Relaxed surfaces of Pb4Bi3 (R-3)

Miller indices refer to the conventional cell with roughly a = 14.6 Å, c = 7.3 Å. A slab's termination, or an adsorbate's site, needn't be the most stable one. Unless it was free, the lattice is the bulk crystal's, which may come from another functional.

A (14-50) slab (24 Bi and 32 Pb atoms), relaxed in r2SCAN+rVV10 with the first 28 atoms held:
56
Lattice="7.2058 0 0 2.4019 22.3117 0 0 0 28.7658" pbc="T T F"
Bi 4.405 16.1 12.713
Bi 7.604 18.954 12.717
Pb 3.659 9.489 12.751
Pb 5.949 12.931 12.813
Pb 5.949 22.057 12.94
Bi 0.399 0.333 12.999
Pb 2.402 3.187 13.003
Pb 6.005 3.187 13.003
Bi 4.405 6.042 13.007
Pb 1.257 6.63 13.065
Pb 8.463 15.755 13.192
Bi 6.807 9.732 13.289
Bi 2.8 12.587 13.293
Pb 3.547 19.198 13.255
Bi 4.405 1.756 15.473
Bi 7.604 4.611 15.477
Pb 6.061 17.457 15.511
Pb 8.351 20.9 15.573
Pb 5.949 7.714 15.701
Bi 2.8 8.301 15.759
Pb 1.201 11.156 15.763
Pb 4.804 11.156 15.763
Bi 6.807 14.011 15.767
Pb 3.659 14.598 15.825
Pb 1.257 1.412 15.953
Pb 3.547 4.855 16.015
Bi 2.003 17.7 16.049
Bi 5.202 20.555 16.053
Pb 3.442 19.118 7.391
Pb 8.273 16.084 7.464
Bi 7.477 19.091 7.67
Bi 4.219 16.112 7.818
Pb 1.377 1.407 10.121
Pb 6.115 17.49 10.104
Bi 4.257 20.409 10.175
Pb 8.307 20.824 10.204
Pb 3.609 4.71 10.26
Pb 3.436 14.112 10.348
Bi 7.536 14.614 10.26
Pb 2.521 17.468 10.261
Bi 4.491 1.635 10.474
Bi 0.511 4.584 10.616
Bi 6.695 9.759 18.15
Bi 2.714 12.709 18.292
Pb 3.77 0.231 18.418
Pb 3.597 9.634 18.506
Pb 7.087 19.187 18.504
Bi 9.277 22.041 18.505
Pb 5.829 12.936 18.645
Pb 8.506 15.831 18.561
Bi 5.351 16.246 18.591
Pb 3.492 19.165 18.662
Bi 5.389 20.543 20.948
Bi 2.13 17.564 21.096
Pb 8.54 20.571 21.302
Pb 6.166 17.537 21.375

A (4-3-11) slab (24 Bi and 32 Pb atoms), relaxed in r2SCAN+rVV10 with the first 25 atoms held:
56
Lattice="9.7053 0 0 -2.2808 14.4965 0 0 0 27.9458" pbc="T T F"
Bi 6.071 4.949 11.619
Pb 7.052 13.112 11.666
Bi 0.584 7.499 12.016
Pb 4.697 1.731 12.056
Bi 5.961 9.821 12.293
Pb -0.497 4.434 12.396
Bi 0.469 13.543 12.498
Pb 4.014 7.136 12.736
Bi 8.127 1.368 12.775
Pb -0.622 10.252 13.125
Bi 2.639 3.918 13.172
Pb 3.806 13.08 13.539
Pb 7.425 7.138 13.973
Pb 1.338 1.196 14.407
Pb 5.766 4.024 14.82
Bi 2.505 10.358 14.773
Pb 1.13 7.14 15.21
Bi 6.722 12.907 15.171
Bi 4.675 0.733 15.448
Pb 5.641 9.842 15.55
Bi 8.888 4.455 15.652
Bi 4.56 6.777 15.929
Pb 0.447 12.544 15.89
Pb 7.797 1.164 16.28
Bi -0.927 9.327 16.327
Pb 1.274 2.181 7.528
Pb 2.572 10.725 8.108
Bi 7.264 14.023 8.557
Pb 0.818 7.532 8.845
Bi 4.17 2.068 8.881
Bi -0.242 4.35 9.209
Pb 5.976 10.72 9.213
Pb 0.715 13.552 9.326
Bi 3.918 8.08 9.361
Pb 7.546 1.751 9.638
Bi -0.174 10.414 9.704
Pb 2.973 4.724 10.056
Bi 3.894 12.968 10.115
Pb 7.296 7.605 10.402
Pb 1.262 1.716 10.81
Pb 2.631 10.266 11.364
Pb 2.596 3.943 16.814
Pb 3.878 12.646 17.155
Pb 7.517 6.639 17.529
Bi 1.22 1.171 17.716
Pb 2.183 9.588 17.91
Bi 5.55 3.873 18.122
Pb 7.28 12.426 18.302
Bi 1.182 6.316 18.391
Pb 4.361 0.873 18.607
Pb 9.131 3.576 18.703
Bi 5.349 9.798 18.732
Pb 4.243 6.54 19.109
Bi 1.005 12.303 19.054
Bi 7.605 0.217 19.353
Pb 3.909 12.039 20.393

A (10-11) slab (12 Bi and 16 Pb atoms), relaxed in r2SCAN+rVV10 with the first 9 atoms held:
28
Lattice="8.7684 0 0 -3.3973 8.0836 0 0 0 26.9285" pbc="T T F"
Pb 6.232 3.292 11.654
Bi 0.253 5.445 11.778
Pb 2.399 7.768 12.569
Pb 2.41 3.628 13.437
Bi 4.921 5.725 13.383
Bi -0.101 1.53 13.491
Pb -0.976 7.571 14.305
Bi 4.568 1.81 15.096
Pb -1.411 3.963 15.221
Bi 1.923 4.273 7.386
Pb 4.308 2.327 8.15
Bi 6.483 4.603 8.814
Pb 0.633 6.74 8.913
Bi 6.768 0.313 9.669
Pb 0.421 2.873 9.676
Pb 3.387 4.995 10.104
Pb -2.611 7.137 10.804
Bi 3.305 1.558 11.035
Bi 1.504 5.675 15.854
Pb 7.46 0.083 16.052
Pb 1.493 2.238 16.604
Pb 4.238 4.414 17.109
Bi -2.011 6.892 17.335
Pb 4.221 0.443 17.913
Bi 7.056 2.571 18.125
Pb 0.498 4.821 18.706
Pb 0.551 0.903 19.563
Bi 2.965 2.902 19.579

A (21-30) slab (42 Bi and 56 Pb atoms), relaxed in r2SCAN+rVV10 with the first 56 atoms held:
98
Lattice="7.2058 0 0 0 38.645 0 0 0 29.3131" pbc="T T F"
Bi 2.8 35.881 11.933
Pb 6.061 2.823 12.011
Pb 5.949 8.091 12.085
Bi 2.003 25.129 12.096
Bi 2.003 30.074 12.103
Pb 5.949 14.054 12.193
Pb 2.402 19.323 12.266
Pb 6.005 19.323 12.266
Pb 6.061 24.591 12.339
Bi 2.8 8.571 12.429
Bi 2.8 13.516 12.436
Pb 6.061 30.554 12.448
Pb 5.949 35.822 12.521
Bi 2.003 2.764 12.599
Bi 5.202 27.6 13.527
Pb 1.257 33.187 13.605
Bi 4.405 16.848 13.69
Bi 4.405 21.793 13.697
Pb 1.145 38.455 13.678
Pb 1.145 5.773 13.786
Pb 1.201 11.041 13.86
Pb 4.804 11.041 13.86
Pb 1.257 16.31 13.933
Bi 5.202 0.29 14.023
Bi 5.202 5.235 14.03
Pb 1.257 22.272 14.041
Pb 1.145 27.541 14.115
Bi 4.405 33.128 14.192
Bi 0.399 19.318 15.121
Pb 3.659 24.906 15.198
Bi 6.807 8.567 15.284
Bi 6.807 13.512 15.291
Pb 3.547 30.174 15.272
Pb 3.547 36.137 15.38
Pb 0 2.76 15.453
Pb 3.603 2.76 15.453
Pb 3.659 8.029 15.527
Pb 3.659 13.991 15.635
Bi 0.399 30.654 15.616
Bi 0.399 35.599 15.623
Pb 3.547 19.26 15.708
Bi 6.807 24.847 15.786
Bi 2.8 11.037 16.714
Pb 6.061 16.625 16.792
Bi 2.003 0.286 16.877
Bi 2.003 5.231 16.884
Pb 5.949 21.893 16.866
Pb 5.949 27.856 16.974
Pb 2.402 33.124 17.047
Pb 6.005 33.124 17.047
Pb 6.061 38.393 17.121
Pb 6.061 5.71 17.229
Bi 2.8 22.373 17.21
Bi 2.8 27.318 17.217
Pb 5.949 10.979 17.302
Bi 2.003 16.566 17.38
Pb 6.021 27.542 7.373
Pb 5.559 32.681 7.59
Bi 1.938 27.531 7.778
Bi 2.489 33.139 7.809
Pb 1.235 24.625 9.01
Pb 1.274 30.386 9.016
Pb 1.211 19.3 9.062
Pb 1.427 35.893 9.093
Bi 5.286 25.061 9.192
Bi 5.293 30.026 9.217
Pb 4.893 35.933 9.336
Bi 4.328 19.293 9.544
Bi 6.861 33.61 10.333
Pb 3.655 22.229 10.613
Pb 0.027 27.451 10.613
Pb 3.578 27.469 10.577
Bi 6.767 38.269 10.591
Pb 3.644 11.06 10.651
Pb 3.448 16.339 10.664
Pb 3.658 32.724 10.709
Bi 0.36 16.848 10.855
Bi 0.451 21.776 10.877
Bi 6.732 11.082 11.01
Pb 3.681 0.29 11.2
Bi 5.31 2.679 18.262
Pb 1.143 19.719 18.323
Bi 4.456 35.657 18.428
Bi 4.386 30.624 18.486
Pb 1.331 36.071 18.645
Pb 1.19 2.727 18.685
Bi 4.058 18.371 18.688
Pb 4.704 24.914 18.705
Pb 1.2 30.207 18.709
Pb 1.076 24.858 18.771
Bi 0.519 33.137 19.84
Bi 6.782 22.241 20.013
Bi 6.743 27.374 20.11
Pb 3.625 21.948 20.24
Pb 3.617 33.153 20.232
Pb 3.608 27.765 20.315
Bi 2.929 24.803 21.465
Pb 6.072 24.747 21.824

A (3-2-12) slab (24 Bi and 32 Pb atoms), relaxed in r2SCAN+rVV10 with the first 28 atoms held:
56
Lattice="9.7053 0 0 3.5667 15.8919 0 0 0 23.9331" pbc="T T F"
Bi 6.317 4.717 10.107
Bi 3.499 8.78 10.112
Bi 2.864 1.986 10.41
Pb 9.654 3.627 10.439
Pb 10.078 10.402 10.419
Pb 6.977 14.664 10.374
Pb 0 0 10.528
Pb 6.636 7.946 10.528
Pb 3.194 5.489 10.637
Pb 3.618 12.265 10.617
Bi 10.408 13.906 10.646
Pb 6.295 1.228 10.682
Bi 9.773 7.112 10.944
Bi 6.955 11.175 10.948
Bi 8.352 2.067 12.989
Bi 5.031 13.896 12.985
Pb 5.225 3.69 13.297
Pb 2.125 7.952 13.251
Bi 11.284 11.165 13.287
Pb 8.368 12.806 13.316
Pb 1.783 1.233 13.405
Pb 8.419 9.179 13.405
Pb 8.471 5.553 13.494
Bi 5.555 7.193 13.523
Pb 11.613 14.669 13.514
Pb 5.009 10.407 13.559
Bi 4.92 0.399 13.822
Bi 2.103 4.463 13.826
Bi 7.258 14.646 7.22
Bi 7.503 8.28 7.472
Pb 1.672 1.365 7.586
Pb 8.248 4.97 7.6
Pb 10.488 14.56 7.618
Bi 11.236 11.441 7.675
Pb 4.725 10.529 7.786
Bi 1.852 4.793 7.856
Pb 4.724 6.686 7.876
Pb 7.995 11.508 7.904
Pb 4.901 2.883 7.997
Pb 10.759 7.95 7.987
Bi 4.337 13.858 7.975
Bi 8.161 1.669 8.076
Pb 7.366 1.23 15.946
Pb 3.518 6.297 15.936
Bi 9.963 7.51 15.857
Bi 7.649 11.214 15.958
Pb 3.991 13.563 16.029
Pb 3.695 2.493 16.057
Bi 6.567 4.386 16.077
Pb 7.261 14.542 16.147
Pb 9.877 4.21 16.333
Pb 6.748 7.815 16.348
Pb 11.203 10.512 16.315
Bi 10.455 13.63 16.258
Bi 0.917 0.899 16.461
Bi 4.728 10.425 16.713

A (3-1-21) slab (36 Bi and 48 Pb atoms), relaxed in r2SCAN+rVV10 with the first 30 atoms held:
84
Lattice="12.7838 0 0 1.9526 17.4278 0 0 0 26.4117" pbc="T T F"
Pb 6.392 6.121 11.214
Pb 7.368 14.835 11.214
Pb 8.942 8.687 11.489
Pb 9.918 17.401 11.489
Pb 13.106 4.387 11.921
Pb 14.082 13.101 11.921
Bi 10.66 2.123 12.219
Bi 11.637 10.837 12.219
Bi 3.106 6.515 12.314
Bi 4.082 15.229 12.314
Bi 6.476 2.947 12.658
Bi 7.452 11.661 12.658
Pb 4.086 0.35 12.867
Pb 5.062 9.064 12.867
Pb 9.1 4.824 13.206
Pb 10.076 13.538 13.206
Pb 0.354 0.585 13.545
Pb 1.33 9.298 13.545
Bi 11.724 6.701 13.754
Bi 12.7 15.415 13.754
Bi 2.31 3.133 14.098
Bi 3.286 11.847 14.098
Bi 7.539 7.526 14.193
Bi 8.515 16.24 14.193
Pb 5.093 5.262 14.491
Pb 6.07 13.976 14.491
Pb 9.257 0.962 14.923
Pb 10.234 9.676 14.923
Pb 11.808 3.528 15.198
Pb 12.784 12.242 15.198
Pb 14.361 17.204 7.54
Pb 3.535 11.927 7.708
Pb 2.563 3.137 7.843
Pb 7.715 7.132 8.082
Pb 8.74 15.801 8.069
Bi 5.325 4.793 8.246
Bi 6.358 13.413 8.215
Bi 9.404 0.4 8.335
Bi 10.265 9.163 8.558
Bi 1.725 14.21 8.783
Bi 0.747 5.352 8.916
Pb 12.328 11.578 9.148
Pb 11.251 2.959 9.153
Pb 4.495 15.877 9.226
Pb 3.437 7.281 9.295
Pb 7.563 3.056 9.627
Pb 8.622 11.773 9.665
Bi 5.209 0.476 9.804
Bi 6.114 9.203 9.833
Bi 1.106 1.253 9.987
Bi 9.617 5.725 10.092
Bi 2.291 10.267 10.08
Bi 10.609 14.389 10.111
Pb 12.514 8.068 10.437
Pb 13.235 16.621 10.597
Pb 3.863 3.651 10.867
Pb 4.858 12.365 10.86
Pb 2.529 14.712 15.545
Pb 1.534 5.998 15.552
Pb 5.94 1.741 15.814
Pb 6.662 10.295 15.974
Bi 8.567 3.974 16.301
Bi 4.1 8.096 16.332
Bi 9.558 12.637 16.319
Bi 5.286 17.11 16.424
Bi 12.015 0.459 16.608
Bi 13.061 9.16 16.578
Pb 10.554 6.59 16.746
Pb 11.613 15.306 16.785
Pb 2.955 11.082 17.117
Pb 1.897 2.485 17.186
Pb 6.848 6.784 17.264
Pb 7.925 15.404 17.259
Bi 5.645 13.011 17.496
Bi 4.667 4.153 17.629
Bi 8.911 9.2 17.853
Bi 7.819 0.535 18.077
Bi 12.818 4.95 18.196
Bi 13.85 13.569 18.166
Pb 10.436 2.562 18.342
Pb 11.46 11.231 18.33
Pb 3.828 15.226 18.569
Pb 2.857 6.436 18.704
Pb 4.815 1.159 18.872
